Computed properties of Hf2IrIn3 (R-3m)

Hf2IrIn3 was derived from Hf2IrAl3 (R-3m; itself a constructed crystal) by replacing Al by In.

Structure relaxed by r2SCAN in our DFT code. Also run on that structure: the hybrid HSE06 (our DFT code) and RPA@r2SCAN (VASP). Relaxed separately: PBEsol (Quantum ESPRESSO).

Computing times, on virtual CPUs of a shared Intel Xeon server
Method | k-points | One run
r2SCAN (our DFT code) | 10×10×10 | 1.8 min on 4 CPUs
r2SCAN (GPAW) | 10×10×10 | not given
PBEsol (Quantum ESPRESSO) | 10×10×10 | not given
HSE06 (our DFT code) | 8×8×8 | 2.8 min on 16 CPUs
RPA@r2SCAN (VASP) | n/a | not given
One run is the wall time to compute the 6-atom cell from scratch, at fixed geometry with those k-points, plus any analysis of its bands, orbitals and charges, which differs between methods. The RPA's time for a cell covers about twenty starts of its program, on the primitive cell and several k-meshes, which count as one run.

A machine-learned potential finds that this structure, once disturbed, distorts and gains at least 122 meV per atom. The RPA's numerical error is about 5 meV per atom in a crystal with a clear gap and 15 in one without, or at times three times that, so it doesn't resolve smaller differences. HSE06 tends to make a metal's bands too wide and its moments too large, so a GGA is often nearer to measurement. The density of states is a broadened average over interpolated bands, and can be 20% or more from the value at the Fermi level itself.

Trigonal, R-3m (No. 166, hexagonal axes), with a = 5.599 Å, c = 13.245 Å
In 9d (0, 1/2, 1/2)
Hf 6c (0, 0, 0.3718)
Ir 3a (0, 0, 0)

At 0 K, the machine-learned potential MACE-MPA-0 finds it unstable, with imaginary vibration at the zone centre (down to 47i cm⁻¹).

Formation energy (eV/atom): r2SCAN gives −0.177, PBEsol gives −0.127, RPA@r2SCAN gives −0.115
Volume per atom (Å³): r2SCAN gives 19.97, PBEsol gives 19.55
Density of states at E_F (states/eV per atom): r2SCAN gives 0.63, HSE06 gives 0.48, PBEsol gives 0.74

It has no band gap in r2SCAN. It has none in HSE06 either.